Relaxed structures from a DFT study of these cases:
- solid HfSn(OtBu)6; molecular crystal, 3 formula units per primitive cell
- gaseous HfSn(OtBu)6; 3 formula units per primitive cell

They can include metastable forms, forms that only their symmetry keeps from distorting, and reference structures, such as a clean host or a free molecule. Many lattices were held, and may come from another functional.

The crystal (HfSnC24H54O6), relaxed in rev-vdW-DF2 with the lattice free:
{"group": "P3", "cell": {"a": 16.893, "c": 9.246}, "sites": [["C", "3d", 0.0018, 0.1751, 0.9909], ["C", "3d", 0.038, 0.8168, 0.6416], ["C", "3d", 0.04, 0.2155, 0.5512], ["C", "3d", 0.06, 0.5908, 0.3527], ["C", "3d", 0.0774, 0.8333, 0.3775], ["C", "3d", 0.0784, 0.8838, 0.5148], ["C", "3d", 0.1217, 0.5146, 0.5148], ["C", "3d", 0.1385, 0.4511, 0.9136], ["C", "3d", 0.1422, 0.6048, 0.4431], ["C", "3d", 0.1542, 0.426, 0.1764], ["C", "3d", 0.1625, 0.6755, 0.5625], ["C", "3d", 0.1689, 0.7231, 0.0013], ["C", "3d", 0.1925, 0.0691, 0.1093], ["C", "3d", 0.2058, 0.4735, 0.0389], ["C", "3d", 0.2106, 0.1585, 0.0373], ["C", "3d", 0.2755, 0.0854, 0.199], ["C", "3d", 0.4207, 0.1602, 0.7113], ["C", "3d", 0.4464, 0.2741, 0.516], ["C", "3d", 0.4541, 0.1318, 0.459], ["C", "3d", 0.4728, 0.3196, 0.0809], ["C", "3d", 0.473, 0.2053, 0.5723], ["C", "3d", 0.4734, 0.4141, 0.8706], ["C", "3d", 0.5209, 0.124, 0.0503], ["C", "3d", 0.533, 0.3927, 0.9701], ["H", "3d", 0.0052, 0.5599, 0.932], ["H", "3d", 0.0069, 0.1832, 0.6547], ["H", "3d", 0.0075, 0.7772, 0.3559], ["H", "3d", 0.0109, 0.1263, 0.9239], ["H", "3d", 0.0382, 0.8526, 0.7415], ["H", "3d", 0.0479, 0.5425, 0.2637], ["H", "3d", 0.0663, 0.4932, 0.5951], ["H", "3d", 0.0673, 0.2898, 0.5623], ["H", "3d", 0.0684, 0.224, 0.0385], ["H", "3d", 0.0724, 0.6558, 0.3055], ["H", "3d", 0.0781, 0.7829, 0.6631], ["H", "3d", 0.0892, 0.4737, 0.9391], ["H", "3d", 0.1001, 0.8804, 0.2847], ["H", "3d", 0.1004, 0.3769, 0.8925], ["H", "3d", 0.1008, 0.4596, 0.4349], ["H", "3d", 0.1015, 0.4446, 0.1991], ["H", "3d", 0.102, 0.6542, 0.6318], ["H", "3d", 0.1205, 0.3513, 0.1644], ["H", "3d", 0.1227, 0.8044, 0.3886], ["H", "3d", 0.1263, 0.7553, 0.9886], ["H", "3d", 0.1395, 0.671, 0.0868], ["H", "3d", 0.1486, 0.1473, 0.9808], ["H", "3d", 0.1659, 0.6886, 0.8984], ["H", "3d", 0.1747, 0.4852, 0.8131], ["H", "3d", 0.1828, 0.7429, 0.516], ["H", "3d", 0.1832, 0.524, 0.5706], ["H", "3d", 0.201, 0.0124, 0.4659], ["H", "3d", 0.2016, 0.4472, 0.2687], ["H", "3d", 0.2191, 0.6821, 0.6306], ["H", "3d", 0.2296, 0.2131, 0.1176], ["H", "3d", 0.2336, 0.0207, 0.9205], ["H", "3d", 0.236, 0.203, 0.6179], ["H", "3d", 0.2634, 0.0213, 0.2496], ["H", "3d", 0.2666, 0.1817, 0.9578], ["H", "3d", 0.2888, 0.1357, 0.285], ["H", "3d", 0.3373, 0.1116, 0.1312], ["H", "3d", 0.3465, 0.1278, 0.6924], ["H", "3d", 0.3722, 0.2408, 0.4951], ["H", "3d", 0.3803, 0.0884, 0.4391], ["H", "3d", 0.4195, 0.3511, 0.8196], ["H", "3d", 0.4254, 0.2553, 0.0259], ["H", "3d", 0.4324, 0.3418, 0.1454], ["H", "3d", 0.436, 0.107, 0.7467], ["H", "3d", 0.4372, 0.4348, 0.4194], ["H", "3d", 0.4407, 0.2114, 0.7978], ["H", "3d", 0.4654, 0.3293, 0.5954], ["H", "3d", 0.4661, 0.1119, 0.974], ["H", "3d", 0.4811, 0.0882, 0.4971], ["H", "3d", 0.4815, 0.3049, 0.413], ["H", "3d", 0.4869, 0.1626, 0.3548], ["H", "3d", 0.4958, 0.0646, 0.1233], ["H", "3d", 0.5155, 0.4617, 0.7844], ["H", "3d", 0.5159, 0.3062, 0.1547], ["H", "3d", 0.5367, 0.1849, 0.1151], ["Hf", "1a", 0, 0, 0.3003], ["Hf", "1b", "1/3", "2/3", 0.2528], ["Hf", "1c", "2/3", "1/3", 0.7882], ["O", "3d", 0.0205, 0.9228, 0.488], ["O", "3d", 0.115, 0.0359, 0.2015], ["O", "3d", 0.2198, 0.637, 0.3518], ["O", "3d", 0.2514, 0.5712, 0.0657], ["O", "3d", 0.5701, 0.2524, 0.6038], ["O", "3d", 0.5796, 0.3588, 0.8856], ["Sn", "1a", 0, 0, 0.6497], ["Sn", "1b", "1/3", "2/3", 0.9042], ["Sn", "1c", "2/3", "1/3", 0.4417]]}

A free molecule (24 C, 54 H, 1 Hf, 6 O and 1 Sn atoms), relaxed in rev-vdW-DF2:
86
pbc="F F F"
H 3.127 -2.996 -0.464
H 1.565 -3.739 -0.026
H 3.043 -4.155 0.889
H 4.118 -1.164 0.948
H 4.176 -2.314 2.312
H 3.364 -0.735 2.507
H 0.482 -3.106 2.265
H 2.02 -3.446 3.111
H 1.253 -1.838 3.249
H 1.003 4.219 -0.397
H 2.338 3.172 -0.949
H 2.658 4.495 0.209
H 0.026 3.948 1.905
H 1.631 4.338 2.579
H 0.795 2.84 3.073
H 3.458 1.564 0.778
H 3.662 2.913 1.935
H 2.756 1.448 2.411
H -3.801 -1.135 1.797
H -3.743 0.61 1.431
H -4.241 0.051 3.054
H -2.014 -2.212 3.204
H -2.489 -1.135 4.544
H -0.786 -1.2 4.01
H -1.945 2.077 2.63
H -2.425 1.406 4.217
H -0.733 1.268 3.655
H 3.267 1.285 -1.583
H 3.161 -0.348 -0.874
H 4.21 -0.052 -2.299
H 1.91 -2.214 -2.196
H 3.044 -1.904 -3.549
H 1.289 -1.838 -3.827
H 2.102 1.814 -3.729
H 3.091 0.567 -4.545
H 1.317 0.521 -4.681
H -2.947 2.43 0.494
H -1.269 3.022 0.367
H -2.622 4.007 -0.279
H -0.129 3.073 -1.977
H -1.483 4.113 -2.524
H -1.095 2.621 -3.409
H -4.126 1.519 -1.511
H -3.941 3.108 -2.312
H -3.383 1.63 -3.133
H -0.612 -3.794 0.26
H -1.701 -2.623 1.051
H -2.354 -4.16 0.397
H -3.395 -1.292 -0.417
H -4.037 -2.873 -0.967
H -3.499 -1.668 -2.159
H -0.602 -4.036 -2.226
H -2.322 -4.525 -2.162
H -1.817 -3.192 -3.229
O 1.454 -1.196 0.672
O 0.797 1.722 0.629
O -1.253 -0.259 1.536
O 0.853 0.21 -2.036
O -1.552 0.958 -1.26
O -0.899 -1.596 -1.249
C 2.507 -3.339 0.378
C 3.552 -1.56 1.805
C 1.448 -2.679 2.567
C 1.933 3.72 -0.086
C 0.986 3.517 2.229
C 2.968 2.135 1.578
C -3.56 -0.144 2.211
C -1.83 -1.231 3.667
C -1.785 1.248 3.334
C 3.255 0.21 -1.814
C 2.085 -1.608 -3.096
C 2.152 0.747 -3.998
C -2.241 2.982 -0.143
C -1.142 3.072 -2.402
C -3.468 2.126 -2.151
C -1.62 -3.355 0.236
C -3.284 -2.092 -1.162
C -1.638 -3.665 -2.249
C 2.227 -2.181 1.344
C 1.66 2.758 1.078
C -2.096 -0.097 2.668
C 2.083 -0.118 -2.735
C -2.093 2.285 -1.493
C -1.866 -2.67 -1.106
Sn -1.024 -0.275 -2.913
Hf 0.036 0.01 0.102

A free molecule (24 C, 54 H, 1 Hf, 6 O and 1 Sn atoms), relaxed in rev-vdW-DF2:
86
pbc="F F F"
H -2.018 -3.618 0.331
H -3.265 -2.696 -0.553
H -3.69 -3.557 0.953
H -1.019 -2.723 2.433
H -2.642 -2.767 3.18
H -1.685 -1.257 3.206
H -3.57 0.037 2.042
H -4.288 -0.619 0.544
H -4.546 -1.456 2.099
H 4.372 -1.81 2.186
H 3.816 -0.207 1.634
H 3.95 -1.554 0.47
H 1.93 -0.109 3.261
H 2.509 -1.644 3.969
H 0.808 -1.486 3.44
H 2.398 -3.576 0.725
H 2.705 -3.706 2.478
H 1.036 -3.509 1.878
H -0.283 0.758 3.747
H -1.889 1.156 3.077
H -1.144 2.224 4.3
H 1.758 2.143 3.038
H 0.921 3.586 3.672
H 1.526 3.572 1.993
H -1.335 4.25 2.707
H -0.789 4.072 1.016
H -2.196 3.143 1.603
H -0.721 -2.722 -3.961
H 0.799 -1.973 -4.542
H 0.758 -3.706 -4.151
H 2.533 -2.002 -1.227
H 2.679 -1.538 -2.941
H 2.769 -3.261 -2.486
H -0.887 -3.612 -1.66
H 0.681 -4.471 -1.686
H 0.353 -3.238 -0.433
H 0.804 3.335 -0.4
H 2.121 4.33 -1.108
H 0.906 3.561 -2.165
H 2.608 1.837 0.788
H 3.857 2.901 0.076
H 3.905 1.137 -0.218
H 2.681 2.396 -3.498
H 3.988 3.066 -2.497
H 3.838 1.296 -2.685
H -3.621 2.567 -3.441
H -2.045 3.262 -2.966
H -2.123 1.902 -4.128
H -2.645 -0.414 -3.32
H -4.197 0.117 -2.617
H -2.978 -0.717 -1.596
H -4.249 2.067 -0.987
H -3.008 1.321 0.063
H -2.74 2.951 -0.613
O -1.601 -0.944 0.544
O 1.367 -1.078 0.85
O -0.054 1.528 1.189
O 0.137 -1.163 -2.003
O 1.525 0.999 -1.435
O -1.089 1.145 -1.698
C -2.902 -2.975 0.448
C -1.938 -2.143 2.605
C -3.815 -0.89 1.5
C 3.681 -1.29 1.504
C 1.845 -1.204 3.207
C 2.083 -3.212 1.714
C -0.937 1.582 3.428
C 1.063 2.957 2.779
C -1.206 3.533 1.88
C 0.375 -2.719 -3.849
C 2.278 -2.302 -2.252
C 0.193 -3.504 -1.486
C 1.501 3.429 -1.244
C 3.24 2.004 -0.094
C 3.271 2.234 -2.58
C -2.57 2.326 -3.214
C -3.12 0.001 -2.414
C -3.166 1.958 -0.817
C -2.549 -1.724 1.263
C 2.229 -1.687 1.803
C -0.279 2.386 2.301
C 0.758 -2.416 -2.396
C 2.373 2.174 -1.339
C -2.487 1.345 -2.04
Sn 0.353 0.604 -3.163
Hf 0.003 0.005 -0.025
